Relaxed structures from a DFT study of interstitial N in a stack of amorphous HfO2 between TiN(001) electrodes with 5.2 more O per nm²

They can include metastable forms and reference structures, such as a clean host or a free molecule. Learned potentials proposed many of the starting structures, and made any amorphous part.

A periodic cell (Hf53N66O118Ti65), relaxed in r2SCAN:
302
Lattice="10.79 0 0 0 10.79 0 0.7237 -0.3621 28.615" pbc="T T T"
Ti 10.093 3.126 0.043
N 2.111 10.207 0.023
Ti 4.348 10.662 0.02
N 3.902 1.905 0.121
N 9.687 5.203 0.083
N 3.013 6.066 0.104
N 7.217 6.875 0.123
Ti 2.502 8.16 0.054
N 8.867 9.367 0.114
N 6.356 0.25 0.197
N 10.475 1.083 0.224
N 7.994 2.717 0.222
N 1.369 3.536 0.191
N 5.552 4.395 0.171
N 0.527 7.705 0.162
N 4.769 8.569 0.161
Ti 6.399 0.263 2.226
N 8.431 0.647 2.216
Ti 10.464 1.026 2.235
N 1.789 1.478 2.181
Ti 3.915 1.908 2.22
N 5.95 2.309 2.213
Ti 7.986 2.708 2.229
N 10.086 3.139 2.197
Ti 1.392 3.534 2.247
N 3.461 3.974 2.167
Ti 5.545 4.373 2.221
N 7.615 4.803 2.192
Ti 9.679 5.235 2.246
N 0.959 5.632 2.186
Ti 3.025 6.043 2.218
N 5.124 6.472 2.183
Ti 7.226 6.885 2.232
N 9.262 7.294 2.193
Ti 0.497 7.737 2.214
N 2.612 8.139 2.159
Ti 4.734 8.552 2.201
N 6.795 8.961 2.19
Ti 8.873 9.377 2.224
N 0.12 9.787 2.247
Ti 2.138 10.212 2.21
N 4.278 10.618 2.168
Ti 1.789 1.474 4.311
N 3.872 1.895 4.328
Ti 5.957 2.3 4.35
Ti 10.087 3.13 4.316
N 1.381 3.556 4.343
Ti 3.467 3.961 4.301
N 5.534 4.38 4.324
Ti 7.61 4.792 4.333
N 9.681 5.216 4.325
Ti 0.961 5.631 4.313
N 3.044 6.045 4.305
Ti 5.122 6.465 4.329
N 7.196 6.88 4.322
N 0.548 7.712 4.332
Ti 2.635 8.137 4.308
N 4.702 8.544 4.317
Ti 6.767 8.964 4.331
N 2.209 10.204 4.312
Ti 4.281 10.62 4.289
N 6.364 0.237 4.357
Ti 8.433 0.658 4.365
N 10.505 1.066 4.357
N 8.018 2.721 4.352
Ti 9.265 7.301 4.361
N 8.846 9.373 4.363
Ti 0.128 9.794 4.381
Ti 1.396 3.539 6.432
Ti 5.536 4.341 6.415
Ti 9.702 5.186 6.41
Ti 3.026 6.011 6.391
N 5.119 6.451 6.445
Ti 7.206 6.888 6.421
Ti 0.562 7.711 6.441
Ti 4.706 8.575 6.423
Ti 2.246 10.235 6.416
N 4.288 10.618 6.431
Ti 6.335 0.239 6.513
N 8.435 0.653 6.51
Ti 10.516 1.092 6.479
N 1.8 1.489 6.468
Ti 3.865 1.89 6.455
N 5.945 2.301 6.479
Ti 8.032 2.696 6.475
N 10.103 3.138 6.465
N 3.462 3.959 6.453
N 7.61 4.795 6.466
N 0.971 5.625 6.458
N 9.275 7.298 6.496
N 2.634 8.126 6.452
N 6.765 8.955 6.505
Ti 8.808 9.41 6.461
N 10.934 9.792 6.507
N 3.03 6.011 8.442
N 6.314 0.259 8.546
N 10.556 1.073 8.527
N 3.846 1.906 8.502
N 8.004 2.746 8.508
N 5.571 4.339 8.489
N 9.673 5.224 8.476
N 7.201 6.882 8.477
N 0.598 7.721 8.521
N 4.665 8.522 8.511
N 2.253 10.231 8.504
N 1.412 3.555 8.55
Ti 5.117 6.398 8.556
Ti 9.285 7.198 8.637
Ti 2.698 8.098 8.636
N 8.899 9.342 8.6
Ti 0.292 9.838 8.649
Ti 7.619 4.795 8.707
Ti 1.02 5.612 8.748
Ti 5.953 2.313 8.811
Ti 6.688 8.904 8.835
Ti 1.788 1.534 8.884
Ti 10.092 3.173 8.896
Ti 3.452 3.948 8.873
Ti 4.232 -0.086 9.039
Ti 8.442 0.647 8.981
N 8.241 9.618 9.809
O 4.999 6.04 10.354
O 0.764 5.805 10.508
O 9.412 7.332 10.535
O 2.708 7.974 10.498
O 0.323 9.779 10.504
O 8.761 1.214 10.629
O 5.753 2.426 10.586
O 10.081 3.522 10.573
O 3.684 3.772 10.643
O 7.652 4.894 10.578
O 4.142 0.25 10.729
O 1.802 1.46 10.735
O 6.183 8.413 10.731
Hf 0.71 7.838 11.298
Hf 5.802 4.371 11.377
Hf 9.643 5.283 11.623
Hf 4.449 7.573 11.615
Hf 7.97 8.546 11.769
Hf 3.688 2.018 12.008
Hf 0.911 0.179 12.127
O 7.358 10.491 12.355
Hf 8.411 1.436 12.549
O 7.216 3.009 12.603
O 9.772 9.005 12.649
O 5.526 6.092 12.717
O 10.893 6.586 12.727
O 1.617 9.128 12.657
O 8.31 6.546 12.771
O 2.971 6.798 12.886
O 2.335 3.453 13.036
O 4.778 3.655 13.043
O 4.53 8.984 13.027
O 10.423 1.41 13.06
O 2.484 0.84 13.184
O 9.941 4.156 13.183
O 4.923 1.175 13.597
O 7.062 8.361 13.712
Hf 3.317 5.144 13.94
Hf 6.1 10.135 14.011
Hf 0.626 3.274 14.131
Hf 9.699 7.559 14.095
Hf 2.825 8.612 14.258
Hf 6.657 6.375 14.4
O 7.458 1.133 14.495
Hf 6.22 2.848 14.462
O 7.362 4.522 14.738
O 1.565 4.942 14.994
O 0.76 7.828 14.977
Hf 3.293 0.947 15.21
O 4.891 5.25 15.227
O 4.382 9.885 15.26
O 1.87 10.123 15.273
O 8.55 6.531 15.538
O 3.17 7.025 15.511
O 9.235 8.951 15.513
O 1.677 2.115 15.595
O 10.118 3.337 15.832
O 10.073 0.686 15.882
O 4.719 2.423 15.897
O 6.822 9.959 16.01
O 6.164 7.358 16.172
Hf 10.988 9.582 16.304
Hf 8.678 4.569 16.379
Hf 8.176 0.753 16.541
O 7.344 2.746 16.458
Hf 1.333 6.499 16.527
Hf 7.878 8.242 17.037
Hf 4.546 6.403 17.069
O 3.528 0.442 17.216
Hf 11.128 2.032 17.156
O 10.46 5.532 17.186
Hf 5.069 9.834 17.307
O 0.59 8.05 17.546
Hf 5.647 2.762 17.703
O 4.013 8.253 17.714
O 8.963 9.912 17.773
O 0.764 0.094 17.865
O 6.435 0.801 17.921
O 5.745 4.768 17.853
O 2.709 5.824 17.879
O 9.326 1.694 18.15
O 8.161 6.699 18.284
O 8.388 4.337 18.353
O 6.496 8.876 18.499
O 1.734 2.252 18.616
Hf 2.628 0.434 19.047
Hf 9.938 5.93 19.1
O 4.503 2.04 19.247
O 10.664 3.951 19.424
O 4.915 6.48 19.379
Hf 10.066 10.502 19.421
O 4.538 10.249 19.454
Hf 6.858 5.486 19.589
O 6.789 2.858 19.663
Hf 8.863 2.872 19.861
O 9.672 8.363 19.876
Hf 6.267 0.668 19.995
Hf 2.911 6.118 19.996
O 0.912 6.546 20.007
O 1.304 9.91 19.98
O 2.947 4.121 20.16
Hf 5.244 8.367 20.239
O 8.299 0.68 20.348
O 10.579 1.525 20.481
Hf 1.258 2.985 20.58
O 8.669 5.088 20.634
O 7.135 7.297 20.59
O 3.053 8.021 20.783
O 2.635 1.365 20.869
Hf 4.465 3.047 21.028
Hf 0.774 8.326 21.075
O 5.661 4.667 21.332
O 6.416 9.763 21.274
Hf 8.482 8.472 21.611
O 10.144 9.907 21.565
O 5.51 1.435 21.763
O 8.902 2.896 21.974
O 0.594 4.307 22.038
O 2.985 5.918 22.142
O 9.877 7.149 22.146
O 5.219 7.429 22.158
Hf 9.569 0.973 22.354
O 3.859 9.999 22.408
O 3.07 2.992 22.595
Hf 9.438 5 22.652
Hf 2.721 0.828 22.864
O 0.695 1.399 23.007
O 1.4 8.372 23.021
O 8.149 10.309 22.961
Hf 3.469 7.862 23.057
Hf 5.791 -0.169 23.162
Hf 5.871 5.626 23.155
O 7.734 5.993 23.199
Hf 2.018 4.731 23.459
O 4.227 1.132 24.235
O 6.414 3.77 24.235
O 10.901 5.739 24.186
O 6.821 1.124 24.398
O 9.296 3.893 24.413
O 3.944 4.525 24.41
O 6.581 9.192 24.447
O 9.437 1.189 24.53
O 1.861 -0.046 24.569
O 2.417 6.621 24.616
O 4.971 6.804 24.576
O 9.658 8.838 24.612
Hf 11.227 7.716 24.746
O 4.044 9.087 24.674
O 1.219 3.35 24.847
Hf 4.867 2.826 25.088
Hf 8.304 10.172 25.109
Hf 11.397 1.452 25.208
Hf 7.917 2.629 25.225
Hf 10.507 4.605 25.943
Hf 5.594 8.267 25.945
Hf 3.68 5.782 26.064
Hf 2.966 9.935 26.091
O 1.237 8.834 26.359
O 6.233 2.525 26.554
O 10.182 6.661 26.568
O 10.246 -0.192 26.733
O 2.275 1.047 26.743
O 8.079 0.991 26.742
O 8.492 4.201 26.732
O 7.518 8.806 26.724
O 10.649 2.668 26.802
O 4.037 3.776 26.758
O 1.702 5.242 26.754
O 5.7 6.247 26.794
O 3.6 7.806 26.812
O 4.958 10.145 26.786
Ti 11.363 9.556 28.032
Ti 9.139 0.391 28.214
Ti 6.739 1.9 28.214
Ti 10.02 6.871 28.366
Ti 8.302 4.424 28.516
Ti 7.549 8.61 28.546
Ti 2.467 1.144 28.576
Ti 4.198 3.572 28.592
Ti 1.692 5.234 28.587
Ti 5.895 6.111 28.585

A periodic cell (Hf53N66O118Ti65), relaxed in r2SCAN:
302
Lattice="10.79 0 0 0 10.79 0 0.7237 -0.3621 28.615" pbc="T T T"
Ti 10.105 3.134 0.04
N 2.124 10.221 0.01
Ti 4.359 10.671 0.009
N 3.911 1.916 0.114
N 9.695 5.212 0.067
N 3.021 6.077 0.087
N 7.224 6.885 0.107
N 0.536 7.717 0.144
Ti 2.519 8.17 0.051
N 4.777 8.579 0.142
N 8.879 9.379 0.094
N 6.364 0.261 0.188
N 10.492 1.095 0.214
N 8.005 2.726 0.213
N 1.379 3.547 0.184
N 5.56 4.4 0.158
N 2.622 8.153 2.149
Ti 6.403 0.277 2.214
N 8.443 0.66 2.2
Ti 10.482 1.043 2.225
N 1.801 1.491 2.173
Ti 3.919 1.912 2.209
N 5.957 2.32 2.2
Ti 7.998 2.719 2.217
N 10.098 3.153 2.185
Ti 1.398 3.552 2.237
N 3.469 3.988 2.16
Ti 5.557 4.38 2.21
N 7.624 4.814 2.174
Ti 9.685 5.244 2.23
N 0.97 5.646 2.174
Ti 3.034 6.067 2.202
N 5.132 6.482 2.167
Ti 7.236 6.891 2.213
N 9.272 7.306 2.167
Ti 0.512 7.75 2.198
Ti 4.739 8.571 2.188
N 6.803 8.973 2.169
Ti 8.887 9.391 2.2
N 0.134 9.801 2.225
Ti 2.156 10.221 2.187
N 4.285 10.629 2.157
N 6.37 0.251 4.339
N 10.518 1.081 4.338
Ti 1.808 1.489 4.304
N 3.88 1.909 4.324
Ti 5.954 2.315 4.34
N 8.028 2.735 4.329
Ti 10.107 3.146 4.305
N 1.392 3.572 4.335
Ti 3.468 3.979 4.293
N 5.541 4.391 4.305
Ti 7.617 4.808 4.313
N 9.695 5.233 4.309
Ti 0.98 5.652 4.302
N 3.05 6.061 4.306
Ti 5.12 6.475 4.308
N 7.208 6.892 4.292
Ti 9.283 7.32 4.33
N 0.56 7.729 4.323
Ti 2.632 8.148 4.28
N 4.707 8.557 4.308
Ti 6.791 8.972 4.31
N 8.863 9.388 4.314
N 2.219 10.216 4.318
Ti 4.286 10.632 4.28
Ti 8.441 0.664 4.35
Ti 0.142 9.81 4.359
Ti 10.534 1.111 6.438
Ti 8.049 2.721 6.427
N 10.113 3.158 6.449
Ti 1.4 3.573 6.425
N 3.467 3.978 6.44
Ti 5.543 4.35 6.383
N 7.627 4.803 6.441
Ti 9.711 5.211 6.4
Ti 3.03 6.041 6.425
N 5.133 6.455 6.418
Ti 7.228 6.887 6.38
Ti 0.567 7.732 6.441
Ti 4.707 8.585 6.401
Ti 8.839 9.415 6.414
N 4.296 10.627 6.415
Ti 6.327 0.258 6.468
N 8.442 0.672 6.477
N 1.804 1.509 6.468
Ti 3.865 1.9 6.467
N 5.955 2.311 6.47
N 0.976 5.649 6.458
N 9.287 7.317 6.465
N 2.634 8.143 6.461
N 6.789 8.972 6.455
N 10.941 9.811 6.488
Ti 2.26 10.238 6.479
N 3.04 6.023 8.446
N 7.242 6.848 8.411
N 4.801 8.393 8.424
N 10.543 1.111 8.518
N 3.835 1.964 8.502
N 8.038 2.75 8.486
N 5.578 4.359 8.476
N 9.672 5.243 8.458
Ti 5.201 6.33 8.519
N 0.552 7.753 8.527
N 8.835 9.4 8.516
N 2.223 10.264 8.497
N 6.335 0.245 8.576
N 1.404 3.586 8.554
Ti 7.686 4.824 8.681
Ti 9.249 7.32 8.656
Ti 2.689 8.167 8.722
Ti 6.843 8.977 8.719
Ti 10.916 9.832 8.665
Ti 8.457 0.702 8.829
Ti 1.753 1.544 8.849
Ti 6.001 2.363 8.778
Ti 0.97 5.636 8.764
Ti 10.085 3.166 8.877
Ti 3.439 3.967 8.865
Ti 4.274 0.038 9.237
N 4.289 8.878 9.639
O 5.132 6.197 10.369
O 5.847 2.523 10.535
O 0.587 5.746 10.508
O 6.663 8.581 10.468
O 11.016 9.802 10.524
O 8.605 0.847 10.564
O 9.949 3.403 10.584
O 7.648 4.913 10.572
O 9.312 7.362 10.569
O 2.413 7.738 10.569
O 1.774 1.506 10.71
O 3.735 3.862 10.659
O 4.164 0.496 10.888
Hf 0.539 7.833 11.345
Hf 5.787 4.428 11.366
Hf 9.583 5.198 11.631
Hf 4.241 7.602 11.564
Hf 7.932 8.434 11.98
Hf 0.912 0.222 12.091
Hf 3.634 2.133 12.086
O 7.327 10.4 12.426
Hf 8.355 1.376 12.487
O 7.22 2.985 12.605
O 9.735 8.881 12.72
O 1.567 9.17 12.659
O 5.38 6.108 12.779
O 10.845 6.508 12.757
O 8.249 6.477 12.854
O 2.89 6.845 12.92
O 4.475 9.027 12.926
O 10.327 1.334 12.987
O 2.314 3.57 13.043
O 4.792 3.663 13.068
O 2.408 0.961 13.227
O 9.929 4.097 13.198
O 4.877 1.173 13.653
O 6.916 8.301 13.764
Hf 3.335 5.204 13.961
Hf 6.038 10.142 14.028
Hf 0.645 3.331 14.187
Hf 9.727 7.434 14.191
Hf 2.783 8.619 14.254
Hf 6.583 6.328 14.443
O 7.444 1.108 14.478
Hf 6.224 2.815 14.472
O 7.342 4.494 14.76
O 1.551 4.975 15.028
O 0.775 7.82 14.992
Hf 3.268 0.946 15.237
O 4.878 5.224 15.287
O 4.337 9.835 15.254
O 1.84 10.139 15.269
O 3.176 7.02 15.517
O 9.22 8.9 15.517
O 1.67 2.138 15.627
O 8.505 6.493 15.587
O 10.053 0.692 15.88
O 4.714 2.41 15.924
O 10.12 3.357 15.867
O 6.793 9.946 16.012
O 6.143 7.338 16.216
Hf 10.963 9.594 16.298
Hf 8.65 4.547 16.412
Hf 8.158 0.733 16.542
O 7.339 2.717 16.466
Hf 1.345 6.512 16.582
Hf 4.539 6.382 17.112
Hf 7.86 8.219 17.062
O 3.517 0.415 17.225
Hf 11.108 2.033 17.187
O 10.444 5.566 17.204
Hf 5.052 9.806 17.319
O 0.62 8.088 17.551
Hf 5.638 2.737 17.723
O 3.992 8.234 17.743
O 8.957 9.896 17.763
O 0.746 0.094 17.866
O 6.422 0.778 17.934
O 5.742 4.746 17.883
O 2.705 5.795 17.905
O 9.303 1.676 18.156
O 8.144 6.681 18.309
O 8.368 4.314 18.377
O 6.484 8.866 18.516
O 1.73 2.243 18.624
Hf 2.618 0.422 19.06
Hf 9.918 5.912 19.129
O 4.487 2.02 19.256
O 10.649 3.928 19.418
O 4.901 6.463 19.396
Hf 10.057 10.48 19.422
O 4.524 10.232 19.463
Hf 6.841 5.469 19.62
O 6.774 2.825 19.69
Hf 8.846 2.846 19.877
O 9.661 8.351 19.872
Hf 6.255 0.643 20.016
Hf 2.9 6.097 20.026
O 0.901 6.531 20.006
O 1.298 9.896 19.977
O 2.936 4.099 20.182
Hf 5.226 8.353 20.256
O 8.29 0.646 20.352
O 10.567 1.506 20.478
Hf 1.243 2.971 20.588
O 7.121 7.283 20.606
O 8.655 5.062 20.651
O 3.037 8.006 20.793
O 2.619 1.361 20.877
Hf 4.459 3.023 21.044
Hf 0.767 8.314 21.08
O 5.648 4.653 21.341
O 6.395 9.741 21.297
Hf 8.472 8.468 21.619
O 10.148 9.888 21.563
O 5.486 1.403 21.78
O 8.893 2.871 21.981
O 0.59 4.295 22.042
O 9.857 7.129 22.136
O 2.974 5.905 22.152
O 5.198 7.412 22.161
Hf 9.566 0.952 22.359
O 3.824 9.988 22.397
O 3.084 2.976 22.624
Hf 9.43 4.994 22.665
Hf 2.71 0.822 22.872
O 0.69 1.39 23.005
O 1.387 8.353 23.024
O 8.163 10.285 22.956
Hf 3.455 7.857 23.066
Hf 5.75 -0.21 23.197
Hf 5.853 5.611 23.169
O 7.719 5.97 23.213
Hf 2.008 4.723 23.475
O 6.395 3.742 24.221
O 10.902 5.73 24.185
O 4.213 1.107 24.259
O 6.819 1.082 24.4
O 9.291 3.883 24.414
O 3.942 4.535 24.412
O 6.608 9.15 24.432
O 9.432 1.183 24.523
O 1.851 -0.063 24.567
O 2.417 6.63 24.621
O 4.963 6.809 24.578
O 9.671 8.836 24.612
O 4.091 9.116 24.65
O 1.215 3.337 24.846
Hf 11.229 7.708 24.773
Hf 4.842 2.821 25.089
Hf 8.307 10.163 25.103
Hf 11.389 1.434 25.217
Hf 7.903 2.614 25.214
Hf 10.502 4.598 25.946
Hf 5.61 8.266 25.951
Hf 3.686 5.793 26.07
Hf 2.987 9.945 26.079
O 1.253 8.843 26.36
O 6.223 2.515 26.539
O 10.188 6.663 26.556
O 10.27 -0.168 26.72
O 8.089 1.001 26.735
O 2.294 1.053 26.73
O 8.488 4.194 26.722
O 1.705 5.245 26.742
O 7.529 8.818 26.717
O 10.655 2.668 26.801
O 4.038 3.783 26.755
O 5.711 6.249 26.785
O 3.611 7.825 26.793
O 4.978 10.155 26.774
Ti 11.385 9.562 28.032
Ti 9.155 0.402 28.203
Ti 6.745 1.907 28.206
Ti 10.029 6.884 28.361
Ti 8.307 4.429 28.506
Ti 7.559 8.621 28.543
Ti 2.479 1.154 28.567
Ti 4.208 3.582 28.59
Ti 1.698 5.246 28.575
Ti 5.905 6.122 28.58

A periodic cell (Hf53N66O118Ti65), relaxed in r2SCAN:
302
Lattice="10.79 0 0 0 10.79 0 0.7237 -0.3621 28.615" pbc="T T T"
Ti 10.069 3.113 0.049
N 2.081 10.195 0.029
Ti 4.317 10.65 0.031
N 3.875 1.894 0.129
N 9.661 5.195 0.091
N 2.985 6.054 0.116
N 7.189 6.864 0.128
Ti 2.477 8.143 0.063
N 8.838 9.354 0.123
N 6.327 0.238 0.204
N 10.445 1.071 0.228
N 7.967 2.705 0.224
N 1.343 3.525 0.199
N 5.526 4.384 0.179
N 0.498 7.692 0.173
N 4.74 8.556 0.168
Ti 6.366 0.248 2.229
N 8.401 0.634 2.217
Ti 10.438 1.015 2.239
N 1.759 1.464 2.189
Ti 3.887 1.89 2.229
N 5.922 2.295 2.226
Ti 7.959 2.697 2.228
N 10.057 3.127 2.203
N 3.433 3.96 2.177
Ti 5.518 4.358 2.23
N 7.588 4.79 2.198
N 0.929 5.619 2.198
Ti 2.997 6.037 2.229
N 5.094 6.46 2.188
Ti 7.194 6.875 2.239
N 9.233 7.283 2.206
Ti 0.468 7.72 2.225
N 2.581 8.126 2.169
Ti 4.702 8.541 2.211
N 6.764 8.951 2.199
Ti 8.844 9.364 2.219
Ti 2.108 10.193 2.217
N 4.249 10.604 2.179
Ti 1.36 3.526 2.259
Ti 9.648 5.222 2.256
N 0.088 9.774 2.259
Ti 1.761 1.457 4.319
N 3.844 1.88 4.332
Ti 10.057 3.104 4.325
Ti 3.434 3.942 4.311
N 5.506 4.368 4.321
Ti 7.585 4.79 4.339
N 9.653 5.201 4.333
Ti 0.925 5.615 4.328
N 3.009 6.03 4.313
Ti 5.09 6.45 4.338
N 7.164 6.869 4.322
N 0.514 7.701 4.344
Ti 2.59 8.128 4.323
N 4.668 8.531 4.324
Ti 6.742 8.952 4.344
N 2.173 10.19 4.325
Ti 4.248 10.606 4.299
N 6.332 0.22 4.371
Ti 8.402 0.625 4.357
N 10.474 1.052 4.373
Ti 5.936 2.282 4.379
N 7.993 2.707 4.357
N 1.35 3.539 4.355
Ti 9.234 7.303 4.388
N 8.813 9.362 4.379
Ti 10.876 9.786 4.391
N 8.402 0.645 6.443
Ti 3.832 1.864 6.447
Ti 1.365 3.52 6.437
Ti 5.509 4.339 6.394
N 7.581 4.793 6.448
Ti 9.678 5.152 6.423
Ti 2.982 5.992 6.392
N 5.078 6.435 6.445
Ti 7.167 6.887 6.415
Ti 4.649 8.561 6.428
Ti 2.193 10.224 6.444
N 4.252 10.602 6.44
Ti 10.469 1.086 6.525
N 1.777 1.478 6.468
N 5.927 2.284 6.496
Ti 8.026 2.653 6.502
N 10.076 3.121 6.49
N 3.434 3.941 6.468
N 0.936 5.606 6.476
N 9.244 7.289 6.508
Ti 0.527 7.699 6.456
N 2.587 8.111 6.466
N 6.727 8.938 6.519
Ti 8.775 9.445 6.548
N 10.886 9.789 6.535
Ti 6.333 0.209 6.562
N 10.651 1.107 8.541
N 3.834 1.881 8.489
N 7.981 2.83 8.481
N 5.551 4.322 8.503
N 9.65 5.162 8.505
N 2.98 5.983 8.451
Ti 5.048 6.362 8.543
N 7.147 6.858 8.453
N 4.606 8.494 8.502
N 2.194 10.211 8.509
N 6.182 0.208 8.603
Ti 5.967 2.333 8.625
N 1.392 3.53 8.591
Ti 9.306 7.214 8.574
N 0.543 7.698 8.55
Ti 2.617 8.076 8.617
N 8.816 9.291 8.64
Ti 7.597 4.831 8.654
Ti 0.993 5.536 8.749
Ti 10.969 9.934 8.693
Ti 6.641 8.799 8.768
Ti 1.792 1.558 8.878
Ti 9.937 3.06 8.92
Ti 3.472 3.921 8.86
Ti 4.2 -0.107 9
N 8.141 9.605 9.801
O 4.886 5.97 10.355
Ti 7.152 0.447 10.527
O 6.052 2.225 10.538
O 7.622 4.986 10.524
O 0.703 5.746 10.524
O 9.374 7.281 10.535
O 2.645 7.942 10.509
O 0.283 9.791 10.539
O 3.828 3.607 10.634
O 4.274 0.218 10.726
O 9.847 3.387 10.693
O 6.119 8.263 10.691
O 1.899 1.424 10.764
O 8.704 1.15 10.992
Hf 5.832 4.325 11.326
Hf 0.652 7.83 11.279
Hf 9.599 5.316 11.541
Hf 4.381 7.513 11.578
Hf 7.918 8.373 11.71
Hf 3.759 1.931 11.993
Hf 0.996 0.178 12.131
O 6.929 10.335 12.092
Hf 8.935 2.257 12.602
O 7.264 3.362 12.567
O 9.653 8.966 12.607
O 5.475 6.01 12.718
O 10.842 6.556 12.725
O 1.557 9.093 12.663
O 8.281 6.467 12.764
O 2.962 6.777 12.945
O 2.401 3.385 13.033
O 4.832 3.56 13.021
O 4.515 8.905 13.04
O 2.645 0.714 13.179
O 10.768 1.531 13.173
O 9.93 4.036 13.151
O 5.07 1.128 13.609
O 7.104 8.328 13.691
Hf 3.452 5.075 13.832
Hf 6.017 10.039 13.938
Hf 9.668 7.583 14.083
O 7.848 1.377 14.223
Hf 0.772 3.349 14.214
Hf 2.797 8.62 14.275
Hf 6.346 2.782 14.399
Hf 6.621 6.381 14.419
O 7.3 4.547 14.842
O 1.724 5.005 14.975
O 0.739 7.839 14.963
Hf 3.345 0.959 15.218
O 4.837 5.414 15.237
O 4.388 9.872 15.261
O 1.881 10.163 15.274
O 8.539 6.55 15.522
O 9.243 8.987 15.497
O 1.752 2.163 15.617
O 3.173 7.272 15.703
O 4.787 2.46 15.839
O 10.18 3.399 15.848
O 10.169 0.735 15.863
O 6.852 10.113 15.88
O 6.17 7.471 16.176
Hf 11.006 9.611 16.294
O 7.401 2.693 16.415
Hf 8.702 4.608 16.401
Hf 8.273 0.777 16.453
Hf 1.372 6.557 16.535
Hf 7.926 8.251 17.047
Hf 4.563 6.47 17.125
O 3.588 0.461 17.203
Hf 11.171 2.066 17.192
O 10.483 5.584 17.184
Hf 5.155 9.882 17.284
O 0.656 8.109 17.547
Hf 5.692 2.773 17.663
O 9.028 9.942 17.721
O 5.806 4.788 17.8
O 0.808 0.116 17.86
O 6.463 0.807 17.888
O 2.736 5.857 17.893
O 4.161 8.302 17.935
O 9.367 1.697 18.129
O 8.191 6.678 18.243
O 8.429 4.32 18.346
O 6.605 8.952 18.476
O 1.78 2.249 18.638
Hf 2.662 0.427 19.041
Hf 9.963 5.908 19.112
O 4.54 2.084 19.211
O 10.707 3.938 19.414
O 4.935 6.424 19.397
O 4.589 10.3 19.447
Hf 10.099 10.508 19.407
O 6.837 2.865 19.625
Hf 6.869 5.454 19.588
O 9.677 8.386 19.841
Hf 8.902 2.863 19.858
Hf 6.308 0.68 19.964
Hf 2.918 6.114 20.014
O 0.921 6.552 20
O 1.324 9.917 19.98
O 2.953 4.119 20.143
Hf 5.245 8.367 20.165
O 8.335 0.676 20.329
O 10.608 1.522 20.477
O 7.142 7.287 20.537
Hf 1.295 2.967 20.628
O 8.683 5.07 20.625
O 3.063 8.027 20.776
O 2.688 1.342 20.861
Hf 4.465 3.038 21.011
Hf 0.78 8.331 21.073
O 6.435 9.75 21.233
O 5.677 4.641 21.324
Hf 8.476 8.477 21.569
O 10.154 9.902 21.56
O 5.55 1.446 21.729
O 8.916 2.884 21.966
O 0.583 4.323 22.029
O 2.99 5.916 22.141
O 9.868 7.148 22.106
O 5.226 7.421 22.125
Hf 9.58 0.964 22.354
O 3.892 9.995 22.418
O 3.005 3.003 22.538
Hf 9.434 4.997 22.654
Hf 2.732 0.812 22.869
O 8.139 10.304 22.945
O 0.706 1.401 22.99
Hf 3.487 7.864 23.048
O 1.405 8.366 23.015
Hf 5.834 -0.154 23.117
Hf 5.867 5.628 23.14
O 7.729 5.995 23.178
Hf 2.005 4.737 23.459
O 4.241 1.17 24.193
O 6.414 3.778 24.249
O 10.879 5.743 24.182
O 6.838 1.127 24.386
O 9.288 3.885 24.411
O 3.927 4.506 24.401
O 6.548 9.211 24.448
O 9.446 1.173 24.526
O 1.865 -0.04 24.57
O 2.404 6.605 24.611
O 4.96 6.799 24.561
O 9.646 8.83 24.601
Hf 11.22 7.716 24.745
O 3.994 9.062 24.693
O 1.208 3.353 24.841
Hf 4.871 2.834 25.102
Hf 8.292 10.164 25.114
Hf 11.4 1.459 25.21
Hf 7.919 2.621 25.236
Hf 10.49 4.606 25.949
Hf 5.567 8.265 25.942
Hf 3.659 5.771 26.064
Hf 2.938 9.918 26.112
O 1.213 8.82 26.361
O 6.23 2.516 26.562
O 10.163 6.655 26.569
O 10.222 -0.217 26.741
O 8.068 0.97 26.737
O 8.48 4.2 26.735
O 7.492 8.797 26.723
O 2.248 1.04 26.75
O 10.632 2.663 26.799
O 4.023 3.773 26.764
O 1.682 5.234 26.759
O 5.671 6.241 26.794
O 3.576 7.787 26.822
O 4.929 10.133 26.792
Ti 11.333 9.545 28.041
Ti 9.112 0.376 28.219
Ti 6.709 1.892 28.231
Ti 9.994 6.861 28.368
Ti 8.275 4.416 28.523
Ti 7.516 8.596 28.549
Ti 2.441 1.133 28.588
Ti 4.168 3.561 28.606
Ti 1.665 5.224 28.596
Ti 5.866 6.1 28.589
